Relaxed crystal structures

Na3Y2ScS6 (C2/m), relaxed in r2SCAN:
{"group": "C2/m", "cell": {"a": 6.766, "b": 11.721, "c": 6.978, "beta": 108.89}, "sites": [["Sc", "2a", 0, 0, 0], ["Y", "4g", 0, 0.3334, 0], ["Na", "2d", 0, 0.5, 0.5], ["Na", "4h", 0, 0.1671, 0.5], ["S", "4i", 0.7539, 0, 0.2236], ["S", "8j", 0.2355, 0.1606, 0.2249]]}

K3Y2ScS6 (C2/m), relaxed in r2SCAN:
{"group": "C2/m", "cell": {"a": 6.88, "b": 11.919, "c": 7.651, "beta": 107.47}, "sites": [["Sc", "2a", 0, 0, 0], ["Y", "4g", 0, 0.3335, 0], ["K", "2d", 0, 0.5, 0.5], ["K", "4h", 0, 0.1683, 0.5], ["S", "4i", 0.7455, 0, 0.1996], ["S", "8j", 0.227, 0.1606, 0.1993]]}

Rb3Y2ScSe6 (C2/m), relaxed in r2SCAN:
{"group": "C2/m", "cell": {"a": 7.201, "b": 12.478, "c": 8.285, "beta": 106.87}, "sites": [["Sc", "2a", 0, 0, 0], ["Y", "4g", 0, 0.3336, 0], ["Rb", "2d", 0, 0.5, 0.5], ["Rb", "4h", 0, 0.1693, 0.5], ["Se", "4i", 0.743, 0, 0.1935], ["Se", "8j", 0.2249, 0.1608, 0.1925]]}

Rb3Y2ScSe3S3 (Cm), relaxed in r2SCAN:
{"group": "Cm", "cell": {"a": 7.066, "b": 12.228, "c": 8.131, "beta": 106.71}, "sites": [["Sc", "2a", 0, 0, 0], ["Y", "4b", -0.0194, 0.3333, 0.0007], ["Rb", "2a", -0.0329, 0.5, 0.4933], ["Rb", "4b", -0.0053, 0.1692, 0.4965], ["Se", "2a", 0.7313, 0, 0.1986], ["S", "4b", 0.2065, 0.1618, 0.1821], ["S", "2a", 0.2481, 0, 0.8161], ["Se", "4b", 0.7588, 0.159, 0.8011]]}

Cs3Y2ScSe3S3 (Cm), relaxed in r2SCAN:
{"group": "Cm", "cell": {"a": 7.108, "b": 12.291, "c": 8.517, "beta": 105.99}, "sites": [["Sc", "2a", 0, 0, 0], ["Y", "4b", -0.0208, 0.3333, 0.0007], ["Cs", "2a", -0.033, 0.5, 0.4934], ["Cs", "4b", -0.0064, 0.1694, 0.4968], ["Se", "2a", 0.7265, 0, 0.1882], ["S", "4b", 0.2021, 0.1618, 0.1719], ["S", "2a", 0.2504, 0, 0.826], ["Se", "4b", 0.7616, 0.1587, 0.8122]]}

Rb3Y2ScSe2S4 (P-3m1), relaxed in r2SCAN:
{"group": "P-3m1", "cell": {"a": 4.053, "c": 23.185}, "sites": [["Sc", "1a", 0, 0, 0], ["Se", "2d", "1/3", "2/3", 0.063], ["Rb", "2d", "1/3", "2/3", 0.8308], ["S", "2c", 0, 0, 0.2708], ["Y", "2d", "1/3", "2/3", 0.3346], ["S", "2d", "1/3", "2/3", 0.6016], ["Rb", "1b", 0, 0, 0.5]]}

Rb3Y2ScSe3S3 (C2/m), relaxed in r2SCAN:
{"group": "C2/m", "cell": {"a": 7.057, "b": 12.225, "c": 16.267, "beta": 106.83}, "sites": [["Sc", "2a", 0, 0, 0], ["Sc", "2c", 0, 0, 0.5], ["Y", "4g", 0, 0.3335, 0], ["Y", "4h", 0, 0.3336, 0.5], ["Rb", "4i", 0.5065, 0, 0.2577], ["Rb", "8j", 0.0046, 0.1689, 0.2578], ["Se", "4i", 0.7457, 0, 0.1004], ["Se", "8j", 0.2274, 0.1607, 0.1001], ["S", "4i", 0.2606, 0, 0.4087], ["S", "8j", 0.7788, 0.1607, 0.4093]]}

K2TlY2ScS6 (C2/m), relaxed in B3LYP:
{"group": "C2/m", "cell": {"a": 6.963, "b": 12.045, "c": 7.808, "beta": 107.11}, "sites": [["Sc", "2a", 0, 0, 0], ["Y", "4g", 0, 0.334, 0], ["Tl", "2d", 0, 0.5, 0.5], ["K", "4h", 0, 0.1677, 0.5], ["S", "4i", 0.7446, 0, 0.1951], ["S", "8j", 0.2244, 0.1611, 0.195]]}

K14TlY10Sc5S30 (C2/m), relaxed in r2SCAN:
{"group": "C2/m", "cell": {"a": 21.714, "b": 11.908, "c": 11.728, "beta": 99.09}, "sites": [["Sc", "2a", 0, 0, 0], ["Sc", "4i", 0.2006, 0, 0.6011], ["Sc", "4i", 0.3999, 0, 0.1999], ["Y", "4g", 0, 0.3335, 0], ["Y", "8j", 0.2005, 0.3339, 0.6004], ["Y", "8j", 0.3995, 0.3334, 0.1991], ["Tl", "2c", 0, 0, 0.5], ["K", "4i", 0.5996, 0, 0.3003], ["K", "4i", 0.8002, 0, 0.8996], ["K", "8j", 0.099, 0.1671, 0.3017], ["K", "8j", 0.3003, 0.1685, 0.8998], ["K", "4h", 0, 0.3292, 0.5], ["S", "4i", 0.1894, 0, 0.8223], ["S", "4i", 0.3889, 0, 0.4213], ["S", "4i", 0.5889, 0, 0.0216], ["S", "4i", 0.7893, 0, 0.6211], ["S", "4i", 0.9882, 0, 0.2206], ["S", "8j", 0.0852, 0.1606, 0.0295], ["S", "8j", 0.2858, 0.161, 0.6288], ["S", "8j", 0.4849, 0.1609, 0.2287], ["S", "8j", 0.6855, 0.1604, 0.8291], ["S", "8j", 0.8842, 0.1603, 0.4273]]}

K14TlY10Sc5S30 (C2), relaxed in r2SCAN:
{"group": "C2", "cell": {"a": 21.703, "b": 11.911, "c": 11.73, "beta": 99.07}, "sites": [["Sc", "2a", 0, 0, 0], ["Sc", "4c", 0.2006, -0.0007, 0.6006], ["Sc", "4c", 0.3996, 0, 0.199], ["Y", "2a", 0, 0.3335, 0], ["Y", "2a", 0, 0.6664, 0], ["Y", "4c", 0.2005, 0.3331, 0.6009], ["Y", "4c", 0.2003, 0.6667, 0.6002], ["Y", "4c", 0.3998, 0.3334, 0.1998], ["Y", "4c", 0.3994, 0.6661, 0.1991], ["Tl", "2b", 0, 0.3321, 0.5], ["K", "2b", 0, 0.0028, 0.5], ["K", "2b", 0, 0.6669, 0.5], ["K", "4c", 0.5991, -0.0013, 0.3018], ["K", "4c", 0.8003, 0.0001, 0.8996], ["K", "4c", 0.0989, 0.1695, 0.3022], ["K", "4c", 0.0997, 0.8318, 0.3002], ["K", "4c", 0.3003, 0.1681, 0.8999], ["K", "4c", 0.3002, 0.8314, 0.8996], ["S", "4c", 0.1894, -0.0006, 0.8222], ["S", "4c", 0.3887, -0.0005, 0.4202], ["S", "4c", 0.589, 0, 0.0224], ["S", "4c", 0.7892, 0.0001, 0.6213], ["S", "4c", 0.9887, 0.0002, 0.2213], ["S", "4c", 0.0852, 0.1606, 0.0296], ["S", "4c", 0.0852, 0.8394, 0.0288], ["S", "4c", 0.2859, 0.1602, 0.6288], ["S", "4c", 0.2856, 0.8389, 0.6283], ["S", "4c", 0.4849, 0.1603, 0.2286], ["S", "4c", 0.4843, 0.8396, 0.2275], ["S", "4c", 0.6855, 0.1607, 0.829], ["S", "4c", 0.6857, 0.8393, 0.8294], ["S", "4c", 0.884, 0.1598, 0.4269], ["S", "4c", 0.8851, 0.8394, 0.4285]]}

K3Y2ScS6 (C2), relaxed in r2SCAN:
{"group": "C2", "cell": {"a": 21.696, "b": 11.918, "c": 11.727, "beta": 99.21}, "sites": [["Y", "2a", 0, 0, 0], ["Sc", "4c", 0.1997, -0.0019, 0.5999], ["Sc", "4c", 0.4007, -0.0036, 0.199], ["Sc", "2a", 0, 0.3335, 0], ["Y", "2a", 0, 0.6601, 0], ["Y", "4c", 0.2003, 0.3315, 0.5999], ["Y", "4c", 0.1999, 0.6636, 0.6], ["Y", "4c", 0.3995, 0.33, 0.2011], ["Y", "4c", 0.4001, 0.6673, 0.2001], ["K", "2b", 0, 0.3294, 0.5], ["K", "2b", 0, -0.0021, 0.5], ["K", "2b", 0, 0.6661, 0.5], ["K", "4c", 0.6, -0.0033, 0.2992], ["K", "4c", 0.8009, -0.0002, 0.8998], ["K", "4c", 0.1, 0.1684, 0.3], ["K", "4c", 0.1001, 0.8284, 0.3004], ["K", "4c", 0.3001, 0.1623, 0.9], ["K", "4c", 0.2991, 0.8314, 0.9003], ["S", "4c", 0.1882, -0.0014, 0.8218], ["S", "4c", 0.3894, -0.0031, 0.4212], ["S", "4c", 0.5862, -0.0089, 0.0214], ["S", "4c", 0.7894, -0.0019, 0.6216], ["S", "4c", 0.988, -0.0018, 0.2292], ["S", "4c", 0.0852, 0.1721, 0.0288], ["S", "4c", 0.088, 0.8306, 0.029], ["S", "4c", 0.2853, 0.1578, 0.6287], ["S", "4c", 0.2847, 0.8374, 0.6289], ["S", "4c", 0.4853, 0.1577, 0.2287], ["S", "4c", 0.4864, 0.8376, 0.2213], ["S", "4c", 0.6852, 0.1569, 0.8288], ["S", "4c", 0.6858, 0.8381, 0.8284], ["S", "4c", 0.8853, 0.1597, 0.4288], ["S", "4c", 0.885, 0.8366, 0.4292]]}
